Relaxed structures: P63/mmc NbSe2(0001) on C2/m ZnV2O6(001)

6 cells of NbSe2(0001) on 4 of ZnV2O6(001), with [11-20] along [010]; the film is strained by +2.3% and +0.8% in the plane and −0.9% along its normal. The learned potential PET-MAD placed the film on the substrate, for up to three pairs of terminations. DFT then relaxed up to 6 Å on each side of the interface, with the rest of the substrate held and the rest of the film rigid, and the same atoms of each slab alone.

The interface (12 Nb, 96 O, 24 Se, 32 V and 16 Zn atoms), relaxed in r2SCAN+rVV10:
180
Lattice="3.4955 0 0 0 18.4192 0 0 0 50.4" pbc="T T F"
O 1.748 3.442 7.452
O 0.001 8.047 7.452
O 1.748 12.652 7.452
O 0.001 17.257 7.452
V 0.004 3.667 8.088
V 1.752 8.272 8.088
V 0.004 12.877 8.088
V 1.752 17.482 8.088
O 1.752 0.622 8.579
O 0.004 5.226 8.579
O 1.752 9.831 8.579
O 0.004 14.436 8.579
O 0.005 2.744 9.478
O 1.752 7.349 9.478
O 0.005 11.954 9.478
O 1.752 16.559 9.478
Zn 1.747 1.667 10.222
Zn 3.495 6.272 10.222
Zn 1.747 10.877 10.222
Zn 3.495 15.482 10.222
O 0.002 0.462 10.898
O 1.75 5.067 10.898
O 0.002 9.672 10.898
O 1.75 14.277 10.898
O 1.749 2.608 11.931
O 0.002 7.213 11.931
O 1.749 11.818 11.931
O 0.002 16.423 11.931
V 1.75 4.248 12.336
V 0.002 8.853 12.336
V 1.75 13.458 12.336
V 0.002 18.063 12.336
O 0 4.485 12.864
O 1.748 9.09 12.864
O 0 13.695 12.864
O 1.748 18.3 12.864
O 0 1.294 13.625
O 1.748 5.899 13.625
O 0 10.504 13.625
O 1.748 15.109 13.625
V 1.748 1.549 14.139
V 0 6.154 14.139
V 1.748 10.759 14.139
V 0 15.364 14.139
O 1.748 3.195 14.531
O 0 7.8 14.531
O 1.748 12.405 14.531
O 0 17.01 14.531
O 1.748 0.727 15.594
O 0 5.331 15.594
O 1.748 9.936 15.594
O 0 14.541 15.594
Zn 1.748 4.154 16.241
Zn 0 8.759 16.241
Zn 1.748 13.363 16.241
Zn 0 17.968 16.241
O 0 2.976 16.889
O 1.748 7.581 16.889
O 0 12.186 16.889
O 1.748 16.791 16.889
O 0 0.507 17.952
O 1.748 5.112 17.952
O 0 9.717 17.952
O 1.748 14.322 17.952
V 0 2.153 18.344
V 1.748 6.758 18.344
V 0 11.363 18.344
V 1.748 15.968 18.344
O 1.748 2.409 18.858
O 0 7.013 18.858
O 1.748 11.618 18.858
O 0 16.223 18.858
O 0 3.822 19.619
O 1.748 8.427 19.619
O 0 13.032 19.619
O 1.748 17.637 19.619
V 1.748 4.077 20.133
V 0 8.682 20.133
V 1.748 13.287 20.133
V 0 17.892 20.133
O 0 1.119 20.525
O 1.748 5.723 20.525
O 0 10.328 20.525
O 1.748 14.933 20.525
O 1.748 3.254 21.588
O 0 7.859 21.588
O 1.748 12.464 21.588
O 0 17.069 21.588
Zn 0 2.077 22.236
Zn 1.748 6.682 22.236
Zn 0 11.287 22.236
Zn 1.748 15.891 22.236
O 1.748 0.899 22.883
O 0 5.504 22.883
O 1.748 10.109 22.883
O 0 14.714 22.883
O 0 3.035 23.946
O 1.748 7.64 23.946
O 0 12.245 23.946
O 1.748 16.849 23.946
V 1.748 0.076 24.338
V 0 4.681 24.338
V 1.748 9.286 24.338
V 0 13.891 24.338
O 0 0.332 24.852
O 1.748 4.936 24.852
O 0 9.541 24.852
O 1.748 14.146 24.852
O 1.756 1.732 25.626
O 3.494 6.343 25.623
O 1.739 10.941 25.627
O 0.001 15.551 25.623
V 0.011 1.981 26.14
V 1.746 6.593 26.141
V 3.485 11.19 26.141
V 1.749 15.801 26.142
O 0.015 3.621 26.531
O 1.739 8.231 26.544
O 3.48 12.83 26.533
O 1.757 17.439 26.544
O 0.028 1.162 27.586
O 1.743 5.769 27.581
O 3.466 10.371 27.587
O 1.752 14.978 27.582
Zn 0.118 4.559 28.23
Zn 1.714 9.188 28.243
Zn 3.374 13.765 28.234
Zn 1.779 18.397 28.242
O 1.875 3.451 28.925
O 3.443 8.066 28.948
O 1.618 12.661 28.93
O 0.051 17.276 28.949
O 1.882 0.992 29.914
O 3.466 5.585 29.88
O 1.612 10.2 29.917
O 0.028 14.795 29.882
V 1.897 2.574 30.343
V 3.45 7.155 30.342
V 1.597 11.782 30.348
V 0.043 16.366 30.343
O 0.191 2.848 30.935
O 3.301 12.057 30.938
O 1.687 7.392 30.952
O 1.805 16.602 30.953
Se 0.847 5.535 33.569
Se 2.694 8.619 33.599
Se 2.666 14.741 33.554
Se 0.82 17.837 33.615
Se 2.514 2.469 33.66
Se 1.002 11.679 33.658
Nb 2.591 4.564 35.245
Nb 0.925 7.563 35.239
Nb 0.923 13.784 35.237
Nb 2.591 16.744 35.237
Nb 0.796 1.412 35.295
Nb 2.717 10.597 35.284
Se 2.56 2.496 36.904
Se 0.859 5.539 36.897
Se 2.672 8.579 36.899
Se 0.955 11.706 36.883
Se 2.655 14.741 36.9
Se 0.844 17.789 36.888
Se 2.611 0.543 39.945
Se 0.864 3.613 39.945
Se 2.611 6.683 39.945
Se 0.864 9.753 39.945
Se 2.611 12.823 39.945
Se 0.864 15.893 39.945
Nb 0.864 1.572 41.572
Nb 2.611 4.642 41.572
Nb 0.864 7.712 41.572
Nb 2.611 10.781 41.572
Nb 0.864 13.851 41.572
Nb 2.611 16.921 41.572
Se 2.61 0.543 43.221
Se 0.862 3.612 43.221
Se 2.61 6.682 43.221
Se 0.862 9.752 43.221
Se 2.61 12.822 43.221
Se 0.862 15.892 43.221

The strained slab of P63/mmc NbSe2(0001) alone (12 Nb and 24 Se atoms), relaxed in r2SCAN+rVV10:
36
Lattice="3.4955 0 0 0 18.4192 0 0 0 23.04" pbc="T T F"
Se 2.631 2.487 6.725
Se 0.883 5.557 6.724
Se 2.631 8.627 6.725
Se 0.883 11.697 6.724
Se 2.631 14.767 6.725
Se 0.883 17.836 6.724
Nb 0.883 1.453 8.378
Nb 2.631 4.523 8.378
Nb 0.883 7.593 8.378
Nb 2.631 10.663 8.378
Nb 0.883 13.733 8.379
Nb 2.631 16.802 8.379
Se 2.63 2.485 10.013
Se 0.883 5.555 10.013
Se 2.63 8.625 10.013
Se 0.883 11.694 10.013
Se 2.63 14.764 10.013
Se 0.883 17.834 10.013
Se 2.622 0.439 12.985
Se 0.875 3.509 12.985
Se 2.622 6.579 12.985
Se 0.875 9.649 12.985
Se 2.622 12.719 12.985
Se 0.875 15.788 12.985
Nb 0.874 1.468 14.613
Nb 2.622 4.537 14.613
Nb 0.874 7.607 14.613
Nb 2.622 10.677 14.613
Nb 0.874 13.747 14.613
Nb 2.622 16.817 14.613
Se 2.621 0.438 16.262
Se 0.873 3.508 16.262
Se 2.621 6.578 16.262
Se 0.873 9.648 16.262
Se 2.621 12.718 16.262
Se 0.873 15.788 16.262
